Relaxed structures from a DFT study of an adlayer of CHC on Al-terminated RuAl(100)

They can include metastable forms and reference structures, such as a clean host or a free molecule. Learned potentials proposed many of the starting structures, and made any amorphous part.

A slab (Al48C18H9Ru36), relaxed in rev-vdW-DF2 with the first 48 atoms held:
111
Lattice="10.7907 0 0 -4.1503 9.9606 0 0 0 27.5" pbc="T T F"
Al 0 0 6
Al 4.15 0.83 6
Al 8.3 1.66 6
Al 1.66 2.49 6
Al 5.81 3.32 6
Al -0.83 4.15 6
Al 3.32 4.98 6
Al 7.471 5.81 6
Al 0.83 6.64 6
Al 4.98 7.471 6
Al -1.66 8.3 6
Al 2.49 9.131 6
Ru 2.075 0.415 7.496
Ru 6.225 1.245 7.496
Ru -0.415 2.075 7.496
Ru 3.735 2.905 7.496
Ru 7.886 3.735 7.496
Ru 1.245 4.565 7.496
Ru 5.395 5.395 7.496
Ru -1.245 6.225 7.496
Ru 2.905 7.056 7.496
Ru 7.055 7.886 7.496
Ru 0.415 8.716 7.496
Ru 4.565 9.546 7.496
Al 0 0 8.993
Al 4.15 0.83 8.993
Al 8.3 1.66 8.993
Al 1.66 2.49 8.993
Al 5.81 3.32 8.993
Al -0.83 4.15 8.993
Al 3.32 4.98 8.993
Al 7.471 5.81 8.993
Al 0.83 6.64 8.993
Al 4.98 7.471 8.993
Al -1.66 8.3 8.993
Al 2.49 9.131 8.993
Ru 2.075 0.415 10.489
Ru 6.225 1.245 10.489
Ru -0.415 2.075 10.489
Ru 3.735 2.905 10.489
Ru 7.886 3.735 10.489
Ru 1.245 4.565 10.489
Ru 5.395 5.395 10.489
Ru -1.245 6.225 10.489
Ru 2.905 7.056 10.489
Ru 7.055 7.886 10.489
Ru 0.415 8.716 10.489
Ru 4.565 9.546 10.489
Al 0.012 0.025 11.927
Al 4.165 0.814 11.939
Al 1.658 2.503 11.94
Al 4.95 7.442 11.92
Al -1.623 8.314 11.944
Al 8.291 1.689 11.971
Al 5.832 3.311 11.965
Al -0.854 4.151 11.968
Al 3.319 4.995 11.951
Al 7.499 5.758 11.97
Al 0.826 6.642 11.956
Al 2.472 9.124 11.961
Ru 7.053 7.861 13.334
Ru 1.243 4.563 13.434
Ru 4.573 9.537 13.415
Ru 3.755 2.895 13.482
Ru -1.227 6.263 13.497
Ru 2.912 7.064 13.475
Ru 2.091 0.487 13.552
Ru 6.192 1.232 13.597
Ru -0.398 2.064 13.587
Ru 5.379 5.363 13.57
Ru 0.426 8.687 13.621
Ru 7.918 3.744 13.664
Al 5.013 7.553 14.82
Al 6.556 9.744 14.833
Al 8.386 1.498 14.929
Al 3.207 4.95 14.934
Al -1.823 8.281 14.869
Al 4.102 0.935 15.046
Al 1.67 2.683 15.03
Al 5.8 3.332 14.997
Al -0.664 4.328 15.002
Al 7.485 6.032 15.003
Al 0.955 6.515 15.025
Al 2.676 9.097 15.021
C 1.927 0.386 15.49
C 6.348 1.195 15.547
C -0.386 2.199 15.53
C 5.42 5.549 15.511
C 0.368 8.823 15.567
C 3.52 2.874 15.707
C 7.92 3.768 15.679
C -1.462 6.309 15.656
C 2.894 7.282 15.687
C 5.92 6.353 16.439
C -2.886 9.609 16.397
C 7.196 0.76 16.484
C 0.106 2.911 16.529
C 4.586 3.019 16.537
C -0.375 6.235 16.488
C 2.898 6.169 16.473
C 0.141 9.514 16.638
C 7.901 3.782 16.927
H 5.884 6.431 17.525
H -2.86 9.569 17.488
H 7.184 0.751 17.575
H 0.084 2.922 17.618
H 4.569 2.975 17.636
H -0.456 6.224 17.59
H 2.821 6.185 17.573
H 0.109 9.498 17.721
H 7.882 3.814 17.999

A slab (Al48C18H9Ru36), relaxed in rev-vdW-DF2 with the first 48 atoms held:
111
Lattice="10.7907 0 0 -4.1503 9.9606 0 0 0 27.5" pbc="T T F"
Al 0 0 6
Al 4.15 0.83 6
Al 8.3 1.66 6
Al 1.66 2.49 6
Al 5.81 3.32 6
Al -0.83 4.15 6
Al 3.32 4.98 6
Al 7.471 5.81 6
Al 0.83 6.64 6
Al 4.98 7.471 6
Al -1.66 8.3 6
Al 2.49 9.131 6
Ru 2.075 0.415 7.496
Ru 6.225 1.245 7.496
Ru -0.415 2.075 7.496
Ru 3.735 2.905 7.496
Ru 7.886 3.735 7.496
Ru 1.245 4.565 7.496
Ru 5.395 5.395 7.496
Ru -1.245 6.225 7.496
Ru 2.905 7.056 7.496
Ru 7.055 7.886 7.496
Ru 0.415 8.716 7.496
Ru 4.565 9.546 7.496
Al 0 0 8.993
Al 4.15 0.83 8.993
Al 8.3 1.66 8.993
Al 1.66 2.49 8.993
Al 5.81 3.32 8.993
Al -0.83 4.15 8.993
Al 3.32 4.98 8.993
Al 7.471 5.81 8.993
Al 0.83 6.64 8.993
Al 4.98 7.471 8.993
Al -1.66 8.3 8.993
Al 2.49 9.131 8.993
Ru 2.075 0.415 10.489
Ru 6.225 1.245 10.489
Ru -0.415 2.075 10.489
Ru 3.735 2.905 10.489
Ru 7.886 3.735 10.489
Ru 1.245 4.565 10.489
Ru 5.395 5.395 10.489
Ru -1.245 6.225 10.489
Ru 2.905 7.056 10.489
Ru 7.055 7.886 10.489
Ru 0.415 8.716 10.489
Ru 4.565 9.546 10.489
Al 10.772 0.011 11.935
Al 4.147 0.805 11.942
Al 8.31 1.651 11.938
Al 1.651 2.482 11.944
Al 5.82 3.33 11.941
Al -0.838 4.153 11.941
Al 7.48 5.798 11.935
Al -1.649 8.311 11.945
Al 3.314 5.016 11.953
Al 0.861 6.641 11.969
Al 4.967 7.461 11.956
Al 2.474 9.122 11.962
Ru 3.737 2.91 13.383
Ru -1.233 6.246 13.409
Ru 4.551 9.54 13.431
Ru 6.224 1.26 13.471
Ru 1.241 4.54 13.488
Ru 7.052 7.887 13.458
Ru 2.005 0.358 13.572
Ru -0.389 2.143 13.599
Ru 7.855 3.656 13.597
Ru 5.455 5.436 13.592
Ru 0.435 8.755 13.624
Ru 2.874 7.025 13.664
Al 4.156 0.996 14.869
Al 3.296 4.814 14.884
Al 7.643 5.903 14.901
Al 4.978 7.595 14.948
Al 6.458 9.847 14.949
Al 8.258 1.443 14.983
Al 1.855 2.528 14.998
Al 5.63 3.259 15.004
Al -0.826 4.378 14.965
Al 0.666 6.559 15.024
Al -1.682 8.159 14.998
Al 2.597 9.191 14.962
C 2.122 0.427 15.504
C -0.439 2.013 15.506
C 7.888 3.797 15.514
C 5.312 5.355 15.519
C 0.342 8.667 15.586
C 6.169 1.506 15.683
C 1.248 4.263 15.669
C 2.888 7.068 15.684
C 7.282 7.936 15.672
C 6.603 0.487 16.493
C 2.678 1.157 16.466
C 9.84 1.302 16.506
C 4.77 4.631 16.485
C 8.302 4.591 16.495
C 0.648 5.187 16.487
C 6.183 7.898 16.49
C -0.207 8.214 16.655
C 2.96 7.198 16.922
H 6.656 0.565 17.592
H 2.706 1.133 17.556
H 9.891 1.321 17.595
H 4.729 4.64 17.574
H 8.279 4.578 17.585
H 0.554 5.055 17.579
H 6.232 7.954 17.59
H -0.235 8.129 17.733
H 3.016 7.309 17.988

A slab (Al48C22H11Ru36), relaxed in rev-vdW-DF2 with the first 48 atoms held:
117
Lattice="10.7907 0 0 -4.1503 9.9606 0 0 0 27.5" pbc="T T F"
Al 0 0 6
Al 4.15 0.83 6
Al 8.3 1.66 6
Al 1.66 2.49 6
Al 5.81 3.32 6
Al -0.83 4.15 6
Al 3.32 4.98 6
Al 7.471 5.81 6
Al 0.83 6.64 6
Al 4.98 7.471 6
Al -1.66 8.3 6
Al 2.49 9.131 6
Ru 2.075 0.415 7.496
Ru 6.225 1.245 7.496
Ru -0.415 2.075 7.496
Ru 3.735 2.905 7.496
Ru 7.886 3.735 7.496
Ru 1.245 4.565 7.496
Ru 5.395 5.395 7.496
Ru -1.245 6.225 7.496
Ru 2.905 7.056 7.496
Ru 7.055 7.886 7.496
Ru 0.415 8.716 7.496
Ru 4.565 9.546 7.496
Al 0 0 8.993
Al 4.15 0.83 8.993
Al 8.3 1.66 8.993
Al 1.66 2.49 8.993
Al 5.81 3.32 8.993
Al -0.83 4.15 8.993
Al 3.32 4.98 8.993
Al 7.471 5.81 8.993
Al 0.83 6.64 8.993
Al 4.98 7.471 8.993
Al -1.66 8.3 8.993
Al 2.49 9.131 8.993
Ru 2.075 0.415 10.489
Ru 6.225 1.245 10.489
Ru -0.415 2.075 10.489
Ru 3.735 2.905 10.489
Ru 7.886 3.735 10.489
Ru 1.245 4.565 10.489
Ru 5.395 5.395 10.489
Ru -1.245 6.225 10.489
Ru 2.905 7.056 10.489
Ru 7.055 7.886 10.489
Ru 0.415 8.716 10.489
Ru 4.565 9.546 10.489
Al 10.74 0.034 11.948
Al 4.173 0.812 11.909
Al 5.849 3.324 11.928
Al 3.356 4.988 11.913
Al 7.457 5.802 11.931
Al 0.806 6.661 11.949
Al -1.661 8.303 11.898
Al 8.329 1.648 11.964
Al 1.614 2.539 11.965
Al -0.782 4.167 12.005
Al 4.918 7.446 11.995
Al 2.503 9.058 12.004
Ru 2.045 0.452 13.367
Ru 3.75 2.938 13.444
Ru 7.922 3.736 13.447
Ru 7.019 7.93 13.397
Ru 1.333 4.664 13.53
Ru 5.416 5.367 13.498
Ru -1.269 6.297 13.481
Ru 0.359 8.744 13.484
Ru 6.293 1.197 13.566
Ru 2.816 6.828 13.622
Ru -0.437 2.077 13.706
Ru 4.567 9.522 13.673
Al 4.107 0.893 14.718
Al 7.481 5.836 14.681
Al -1.742 8.406 14.711
Al 5.798 3.343 14.827
Al 2.435 8.892 14.949
Al 1.678 2.461 14.975
Al -0.789 4.315 15.024
Al 5.034 7.391 14.992
Al -4.032 9.913 15.05
Al 8.289 1.829 15.163
Al 0.725 6.72 15.177
C 3.609 3.228 15.306
C 2.091 0.47 15.548
C 6.081 1.331 15.541
C 7.838 3.728 15.575
C 7.092 8 15.568
C 4.535 9.688 15.629
C -0.317 2.292 15.708
C 0.057 8.999 15.744
C 5.78 5.232 15.793
C -1.625 6.525 15.762
Al 3.039 5.686 16.117
C -1.024 9.788 16.338
C 2.969 3.594 16.404
C 6.909 4.475 16.371
C -0.647 5.767 16.44
C -2.725 7.297 16.354
C 1.158 8.423 16.418
C 5.488 1.778 16.579
C 4.957 6.097 16.559
C 8.508 0.331 16.75
C -0.022 2.654 16.876
H 3.027 3.273 17.446
H -1.022 9.866 17.438
H 6.973 4.475 17.471
H -0.614 5.755 17.54
H -2.741 7.345 17.455
H 1.194 8.425 17.517
H 5.297 1.891 17.635
H 5.22 6.263 17.617
H 8.488 0.318 17.831
H 0.148 2.954 17.893
C 2.208 5.991 17.886
C 1.869 6.026 19.062
H 1.565 6.091 20.088

A slab (Al48C22H11Ru36), relaxed in rev-vdW-DF2 with the first 48 atoms held:
117
Lattice="10.7907 0 0 -4.1503 9.9606 0 0 0 27.5" pbc="T T F"
Al 0 0 6
Al 4.15 0.83 6
Al 8.3 1.66 6
Al 1.66 2.49 6
Al 5.81 3.32 6
Al -0.83 4.15 6
Al 3.32 4.98 6
Al 7.471 5.81 6
Al 0.83 6.64 6
Al 4.98 7.471 6
Al -1.66 8.3 6
Al 2.49 9.131 6
Ru 2.075 0.415 7.496
Ru 6.225 1.245 7.496
Ru -0.415 2.075 7.496
Ru 3.735 2.905 7.496
Ru 7.886 3.735 7.496
Ru 1.245 4.565 7.496
Ru 5.395 5.395 7.496
Ru -1.245 6.225 7.496
Ru 2.905 7.056 7.496
Ru 7.055 7.886 7.496
Ru 0.415 8.716 7.496
Ru 4.565 9.546 7.496
Al 0 0 8.993
Al 4.15 0.83 8.993
Al 8.3 1.66 8.993
Al 1.66 2.49 8.993
Al 5.81 3.32 8.993
Al -0.83 4.15 8.993
Al 3.32 4.98 8.993
Al 7.471 5.81 8.993
Al 0.83 6.64 8.993
Al 4.98 7.471 8.993
Al -1.66 8.3 8.993
Al 2.49 9.131 8.993
Ru 2.075 0.415 10.489
Ru 6.225 1.245 10.489
Ru -0.415 2.075 10.489
Ru 3.735 2.905 10.489
Ru 7.886 3.735 10.489
Ru 1.245 4.565 10.489
Ru 5.395 5.395 10.489
Ru -1.245 6.225 10.489
Ru 2.905 7.056 10.489
Ru 7.055 7.886 10.489
Ru 0.415 8.716 10.489
Ru 4.565 9.546 10.489
Al 10.777 0.028 11.948
Al 4.138 0.819 11.934
Al 3.329 4.993 11.931
Al -1.634 8.298 11.922
Al 8.318 1.663 11.972
Al 1.641 2.504 11.964
Al 5.833 3.315 11.964
Al -0.83 4.138 12.002
Al 7.475 5.798 11.959
Al 0.816 6.675 11.992
Al 4.973 7.447 11.953
Al 2.488 9.115 11.992
Ru 2.059 0.44 13.423
Ru 1.281 4.593 13.438
Ru 7.054 7.924 13.429
Ru 6.22 1.236 13.533
Ru 3.74 2.954 13.474
Ru -1.265 6.253 13.504
Ru 2.913 7.024 13.495
Ru 0.41 8.752 13.51
Ru 4.596 9.508 13.475
Ru 7.936 3.698 13.629
Ru 5.345 5.359 13.609
Ru -0.395 2.031 13.686
Al -1.662 8.365 14.719
Al 4.111 0.91 14.788
Al 7.448 5.827 14.774
Al 8.356 1.453 14.941
Al 5.014 7.615 14.947
Al 1.717 2.484 15.033
Al 5.797 3.301 14.976
Al -0.546 4.353 15.057
Al 3.138 4.999 15.077
Al 0.95 6.637 15.141
Al 2.582 8.96 15.065
Al -4.091 9.879 15.445
C 6.301 1.209 15.504
C 7.195 7.888 15.495
C 2.119 0.35 15.564
C -0.313 2.287 15.621
C 3.582 2.82 15.626
C 7.89 3.772 15.647
C 5.33 5.574 15.581
C -1.527 6.471 15.746
C 0.156 8.972 15.754
C -2.663 7.19 16.335
C 7.1 0.723 16.446
C -0.485 5.835 16.431
C 1.185 8.268 16.413
C -0.975 9.713 16.363
C 4.615 2.794 16.494
C 5.271 6.289 16.641
C 0.129 2.878 16.672
C 7.739 3.891 16.881
C 2.646 5.252 16.983
C 5.947 9.887 17.274
H -2.726 7.252 17.434
H 7.142 0.693 17.534
H -0.428 5.857 17.531
H 1.223 8.214 17.513
H -1.018 9.741 17.463
H 4.597 2.668 17.584
H 0.221 2.988 17.742
H 5.263 6.444 17.709
H 7.652 3.957 17.949
C 2.369 5.368 18.171
C 5.633 9.74 18.45
H 2.118 5.487 19.207
H 5.347 9.626 19.477

A slab (Al48C22H11Ru36), relaxed in rev-vdW-DF2 with the first 48 atoms held:
117
Lattice="10.7907 0 0 -4.1503 9.9606 0 0 0 27.5" pbc="T T F"
Al 0 0 6
Al 4.15 0.83 6
Al 8.3 1.66 6
Al 1.66 2.49 6
Al 5.81 3.32 6
Al -0.83 4.15 6
Al 3.32 4.98 6
Al 7.471 5.81 6
Al 0.83 6.64 6
Al 4.98 7.471 6
Al -1.66 8.3 6
Al 2.49 9.131 6
Ru 2.075 0.415 7.496
Ru 6.225 1.245 7.496
Ru -0.415 2.075 7.496
Ru 3.735 2.905 7.496
Ru 7.886 3.735 7.496
Ru 1.245 4.565 7.496
Ru 5.395 5.395 7.496
Ru -1.245 6.225 7.496
Ru 2.905 7.056 7.496
Ru 7.055 7.886 7.496
Ru 0.415 8.716 7.496
Ru 4.565 9.546 7.496
Al 0 0 8.993
Al 4.15 0.83 8.993
Al 8.3 1.66 8.993
Al 1.66 2.49 8.993
Al 5.81 3.32 8.993
Al -0.83 4.15 8.993
Al 3.32 4.98 8.993
Al 7.471 5.81 8.993
Al 0.83 6.64 8.993
Al 4.98 7.471 8.993
Al -1.66 8.3 8.993
Al 2.49 9.131 8.993
Ru 2.075 0.415 10.489
Ru 6.225 1.245 10.489
Ru -0.415 2.075 10.489
Ru 3.735 2.905 10.489
Ru 7.886 3.735 10.489
Ru 1.245 4.565 10.489
Ru 5.395 5.395 10.489
Ru -1.245 6.225 10.489
Ru 2.905 7.056 10.489
Ru 7.055 7.886 10.489
Ru 0.415 8.716 10.489
Ru 4.565 9.546 10.489
Al 4.152 0.798 11.949
Al 8.279 1.678 11.921
Al 1.66 2.444 11.915
Al -0.824 4.161 11.935
Al 3.353 5.031 11.945
Al -1.657 8.3 11.938
Al 6.631 9.952 11.914
Al 5.849 3.35 12.003
Al 7.421 5.81 11.953
Al 0.832 6.674 11.966
Al 4.971 7.452 11.986
Al 2.496 9.1 11.98
Ru -0.408 2.099 13.449
Ru 3.723 2.96 13.354
Ru 1.262 4.51 13.369
Ru 2.042 0.365 13.472
Ru 7.946 3.787 13.536
Ru -1.251 6.201 13.541
Ru 2.915 7.011 13.54
Ru 7.029 7.867 13.53
Ru 4.56 9.634 13.485
Ru 6.187 1.245 13.575
Ru 0.445 8.74 13.612
Ru 5.258 5.276 13.904
Al -0.016 0.07 14.721
Al 8.224 1.758 14.775
Al -1.607 8.266 14.778
Al 1.798 2.582 14.904
Al 7.442 5.852 14.924
Al 1.002 6.433 14.87
Al 4.878 7.661 14.878
Al 4.029 1.085 14.954
C 3.908 3.963 14.978
Al 2.553 8.996 14.999
Al -0.513 4.074 15.069
C 6.055 1.567 15.466
C -0.553 2.134 15.546
C 7.983 3.884 15.485
C -1.095 6.202 15.509
C 0.478 8.78 15.634
C 1.881 0.168 15.705
C 7.143 7.985 15.738
C 4.728 9.943 15.77
C 5.491 6.083 16.042
C 2.512 1.282 16.315
C 3.504 4.159 16.297
C 9.616 1.127 16.367
Al 5.553 4.104 16.43
C -0.261 5.712 16.434
Al 3.446 6.113 16.398
C -2.813 9 16.404
C 3.913 9.025 16.46
C 6.47 7.051 16.551
C 5.769 2.022 16.662
C 7.6 4.171 16.723
H 2.836 3.464 16.82
C 0.657 8.785 16.871
H 2.55 1.311 17.42
H 9.583 1.207 17.465
H -0.159 5.76 17.521
H -2.731 8.973 17.5
H 5.764 1.522 17.634
H 8.191 4.271 17.639
H 6.585 7.131 17.643
H 3.916 9.019 17.561
H 0.835 8.695 17.926
C 2.772 6.637 18.16
C 2.396 6.831 19.308
H 2.078 6.996 20.318

A slab (Al48C22H11Ru36), relaxed in rev-vdW-DF2 with the first 48 atoms held:
117
Lattice="10.7907 0 0 -4.1503 9.9606 0 0 0 27.5" pbc="T T F"
Al 0 0 6
Al 4.15 0.83 6
Al 8.3 1.66 6
Al 1.66 2.49 6
Al 5.81 3.32 6
Al -0.83 4.15 6
Al 3.32 4.98 6
Al 7.471 5.81 6
Al 0.83 6.64 6
Al 4.98 7.471 6
Al -1.66 8.3 6
Al 2.49 9.131 6
Ru 2.075 0.415 7.496
Ru 6.225 1.245 7.496
Ru -0.415 2.075 7.496
Ru 3.735 2.905 7.496
Ru 7.886 3.735 7.496
Ru 1.245 4.565 7.496
Ru 5.395 5.395 7.496
Ru -1.245 6.225 7.496
Ru 2.905 7.056 7.496
Ru 7.055 7.886 7.496
Ru 0.415 8.716 7.496
Ru 4.565 9.546 7.496
Al 0 0 8.993
Al 4.15 0.83 8.993
Al 8.3 1.66 8.993
Al 1.66 2.49 8.993
Al 5.81 3.32 8.993
Al -0.83 4.15 8.993
Al 3.32 4.98 8.993
Al 7.471 5.81 8.993
Al 0.83 6.64 8.993
Al 4.98 7.471 8.993
Al -1.66 8.3 8.993
Al 2.49 9.131 8.993
Ru 2.075 0.415 10.489
Ru 6.225 1.245 10.489
Ru -0.415 2.075 10.489
Ru 3.735 2.905 10.489
Ru 7.886 3.735 10.489
Ru 1.245 4.565 10.489
Ru 5.395 5.395 10.489
Ru -1.245 6.225 10.489
Ru 2.905 7.056 10.489
Ru 7.055 7.886 10.489
Ru 0.415 8.716 10.489
Ru 4.565 9.546 10.489
Al 0.018 0.007 11.908
Al 8.28 1.667 11.913
Al 4.97 7.445 11.937
Al 4.134 0.838 11.952
Al 1.665 2.486 11.961
Al 5.781 3.334 12.022
Al -0.837 4.155 11.961
Al 3.378 4.963 11.981
Al 7.486 5.821 11.976
Al 0.83 6.671 11.966
Al -1.659 8.303 11.95
Al 2.487 9.114 11.961
Ru 1.285 4.603 13.396
Ru 4.603 9.525 13.411
Ru 2.053 0.442 13.503
Ru 6.204 1.229 13.51
Ru -0.478 2.047 13.462
Ru 5.431 5.449 13.537
Ru 2.961 7.043 13.521
Ru 7.022 7.928 13.472
Ru 3.658 2.862 13.602
Ru 7.886 3.785 13.611
Ru -1.224 6.21 13.6
Ru 0.457 8.681 13.627
Al 8.231 1.66 14.73
Al -1.643 8.308 14.749
Al 4.155 0.816 14.829
Al 6.588 9.952 14.784
Al 1.44 2.695 14.927
Al -0.668 4.173 14.932
Al 3.328 5.026 14.989
Al 1.062 6.504 15.034
Al 2.691 9.021 14.978
Al 7.237 6.125 15.224
Al 4.868 7.459 15.174
Al 5.577 3.748 15.357
C 6.185 1.51 15.489
C 7.823 4.004 15.483
C 4.514 9.673 15.544
C -1.243 6.308 15.61
C 7.247 8.136 15.616
C 0.644 8.797 15.62
C 2.008 0.345 15.692
C -0.691 1.813 15.753
C 3.327 2.56 15.817
C 9.309 0.732 16.359
C 2.716 1.376 16.443
C -0.069 2.932 16.379
C -2.81 9.161 16.355
C 3.835 3.71 16.487
C 7.239 4.504 16.563
C 6.111 1.912 16.683
C -1.314 6.506 16.841
C 1.15 8.921 16.77
C 1.458 6.044 16.912
C 4.907 7.072 17.104
H 9.202 0.727 17.455
H 2.714 1.338 17.544
H -0.023 3.016 17.476
H -2.758 9.095 17.454
H 3.764 3.788 17.584
H 7.39 4.495 17.642
H 6.109 1.971 17.757
H 1.35 8.88 17.826
H -1.314 6.623 17.907
C 1.729 5.709 18.059
C 4.979 6.897 18.314
H 2.016 5.408 19.047
H 5.021 6.729 19.372

A slab (Al48C22H11Ru36), relaxed in rev-vdW-DF2 with the first 48 atoms held:
117
Lattice="10.7907 0 0 -4.1503 9.9606 0 0 0 27.5" pbc="T T F"
Al 0 0 6
Al 4.15 0.83 6
Al 8.3 1.66 6
Al 1.66 2.49 6
Al 5.81 3.32 6
Al -0.83 4.15 6
Al 3.32 4.98 6
Al 7.471 5.81 6
Al 0.83 6.64 6
Al 4.98 7.471 6
Al -1.66 8.3 6
Al 2.49 9.131 6
Ru 2.075 0.415 7.496
Ru 6.225 1.245 7.496
Ru -0.415 2.075 7.496
Ru 3.735 2.905 7.496
Ru 7.886 3.735 7.496
Ru 1.245 4.565 7.496
Ru 5.395 5.395 7.496
Ru -1.245 6.225 7.496
Ru 2.905 7.056 7.496
Ru 7.055 7.886 7.496
Ru 0.415 8.716 7.496
Ru 4.565 9.546 7.496
Al 0 0 8.993
Al 4.15 0.83 8.993
Al 8.3 1.66 8.993
Al 1.66 2.49 8.993
Al 5.81 3.32 8.993
Al -0.83 4.15 8.993
Al 3.32 4.98 8.993
Al 7.471 5.81 8.993
Al 0.83 6.64 8.993
Al 4.98 7.471 8.993
Al -1.66 8.3 8.993
Al 2.49 9.131 8.993
Ru 2.075 0.415 10.489
Ru 6.225 1.245 10.489
Ru -0.415 2.075 10.489
Ru 3.735 2.905 10.489
Ru 7.886 3.735 10.489
Ru 1.245 4.565 10.489
Ru 5.395 5.395 10.489
Ru -1.245 6.225 10.489
Ru 2.905 7.056 10.489
Ru 7.055 7.886 10.489
Ru 0.415 8.716 10.489
Ru 4.565 9.546 10.489
Al 10.764 0.006 11.947
Al 4.17 0.841 11.945
Al 3.332 4.962 11.915
Al 4.956 7.486 11.948
Al -1.659 8.286 11.925
Al 8.312 1.628 11.967
Al 1.644 2.507 11.97
Al 5.832 3.304 11.973
Al -0.8 4.159 11.979
Al 7.486 5.81 11.964
Al 0.788 6.663 11.985
Al 2.485 9.134 11.98
Ru 2.061 0.433 13.412
Ru 1.291 4.612 13.441
Ru 5.363 5.41 13.44
Ru 2.885 7.004 13.442
Ru -1.309 6.245 13.525
Ru 7.019 7.916 13.499
Ru 0.399 8.739 13.474
Ru 6.279 1.26 13.619
Ru -0.413 2.037 13.578
Ru 3.731 2.957 13.603
Ru 7.993 3.694 13.57
Ru 4.559 9.504 13.617
Al 4.147 0.854 14.739
Al -1.621 8.362 14.711
Al 5.819 3.519 14.931
Al 7.313 5.794 14.857
Al 1.67 2.49 14.986
Al -0.554 4.275 15.026
Al 3.286 5.081 14.981
Al 4.924 7.314 15.041
Al 2.443 8.887 14.959
Al 8.41 1.688 15.135
Al -3.962 9.948 15.215
Al 0.999 6.549 15.256
C 7.909 3.784 15.545
C 7.268 7.96 15.524
C 4.708 9.58 15.545
C 2.155 0.392 15.578
C 6.383 1.206 15.607
C 3.874 2.872 15.623
C -0.513 2.217 15.685
C -1.536 6.439 15.711
C 0.146 8.952 15.763
C -2.609 7.225 16.337
C 7.083 4.321 16.443
C -0.544 5.742 16.414
C 1.205 8.272 16.417
C -0.934 9.75 16.365
C 0.411 2.772 16.501
C 9.33 0.128 16.639
C 6.652 1.258 16.831
C 4.22 2.876 16.826
C 2.699 5.298 16.852
C 5.108 7.105 16.994
H -2.635 7.295 17.435
H 7.039 4.423 17.529
H -0.533 5.744 17.517
H 1.268 8.264 17.517
H -0.941 9.824 17.465
H 0.363 3.008 17.569
H 9.323 0.106 17.721
H 6.765 1.198 17.897
H 4.327 2.949 17.891
C 2.236 5.418 17.98
C 5.307 6.99 18.197
H 1.842 5.569 18.966
H 5.43 6.856 19.253

A slab (Al48C22H11Ru36), relaxed in rev-vdW-DF2 with the first 48 atoms held:
117
Lattice="10.7907 0 0 -4.1503 9.9606 0 0 0 27.5" pbc="T T F"
Al 0 0 6
Al 4.15 0.83 6
Al 8.3 1.66 6
Al 1.66 2.49 6
Al 5.81 3.32 6
Al -0.83 4.15 6
Al 3.32 4.98 6
Al 7.471 5.81 6
Al 0.83 6.64 6
Al 4.98 7.471 6
Al -1.66 8.3 6
Al 2.49 9.131 6
Ru 2.075 0.415 7.496
Ru 6.225 1.245 7.496
Ru -0.415 2.075 7.496
Ru 3.735 2.905 7.496
Ru 7.886 3.735 7.496
Ru 1.245 4.565 7.496
Ru 5.395 5.395 7.496
Ru -1.245 6.225 7.496
Ru 2.905 7.056 7.496
Ru 7.055 7.886 7.496
Ru 0.415 8.716 7.496
Ru 4.565 9.546 7.496
Al 0 0 8.993
Al 4.15 0.83 8.993
Al 8.3 1.66 8.993
Al 1.66 2.49 8.993
Al 5.81 3.32 8.993
Al -0.83 4.15 8.993
Al 3.32 4.98 8.993
Al 7.471 5.81 8.993
Al 0.83 6.64 8.993
Al 4.98 7.471 8.993
Al -1.66 8.3 8.993
Al 2.49 9.131 8.993
Ru 2.075 0.415 10.489
Ru 6.225 1.245 10.489
Ru -0.415 2.075 10.489
Ru 3.735 2.905 10.489
Ru 7.886 3.735 10.489
Ru 1.245 4.565 10.489
Ru 5.395 5.395 10.489
Ru -1.245 6.225 10.489
Ru 2.905 7.056 10.489
Ru 7.055 7.886 10.489
Ru 0.415 8.716 10.489
Ru 4.565 9.546 10.489
Al 10.777 0.015 11.924
Al 4.161 0.824 11.915
Al 1.624 2.482 11.924
Al 7.445 5.767 11.948
Al -1.642 8.314 11.927
Al 8.284 1.677 11.976
Al 5.812 3.338 11.952
Al -0.823 4.116 11.953
Al 3.364 5.02 11.96
Al 0.871 6.636 11.956
Al 4.943 7.454 11.957
Al 2.481 9.128 11.97
Ru 3.702 2.91 13.418
Ru -1.231 6.216 13.379
Ru 7.05 7.852 13.385
Ru 4.573 9.549 13.414
Ru 2.041 0.432 13.493
Ru 6.183 1.267 13.489
Ru -0.44 2.07 13.629
Ru 7.872 3.735 13.598
Ru 1.337 4.496 13.571
Ru 0.427 8.696 13.581
Ru 5.4 5.441 13.661
Ru 2.894 7.034 13.67
Al 4.09 0.838 14.713
Al 5.767 3.277 14.839
Al -1.756 8.146 14.804
Al 6.595 9.781 14.821
Al -0.889 4.277 14.851
Al 0.658 6.541 14.934
Al 2.62 9.186 14.924
Al 7.592 5.962 14.982
Al 5.08 7.626 14.965
Al 8.229 1.379 15.095
Al 1.773 2.444 15.11
Al 3.368 4.756 15.21
C 2.026 0.221 15.471
C 1.167 4.515 15.533
C -0.29 1.937 15.59
C 7.971 3.519 15.574
C 5.487 5.239 15.639
C 2.887 6.828 15.62
C 0.404 8.548 15.58
C 3.663 2.768 15.655
C 5.824 1.351 15.79
C 6.849 0.553 16.409
C 4.689 2.014 16.409
C 0.257 4.964 16.408
C -2.396 9.345 16.427
C 0.271 1.94 16.732
C 8.168 3.081 16.737
C 0.282 8.102 16.75
C 5.479 4.843 16.829
C 2.913 6.284 16.767
C 5.3 8.22 16.833
C 8.057 6.218 16.898
H 6.862 0.436 17.505
H 4.597 1.917 17.503
H 0.18 5.006 17.496
H -2.562 9.168 17.483
H 0.353 1.823 17.801
H 8.269 2.99 17.803
H 2.942 6.272 17.844
H 0.211 7.904 17.802
H 5.585 4.697 17.886
C 5.396 8.767 17.928
C -2.438 6.372 18.078
H 5.479 9.231 18.891
H -2.21 6.517 19.116
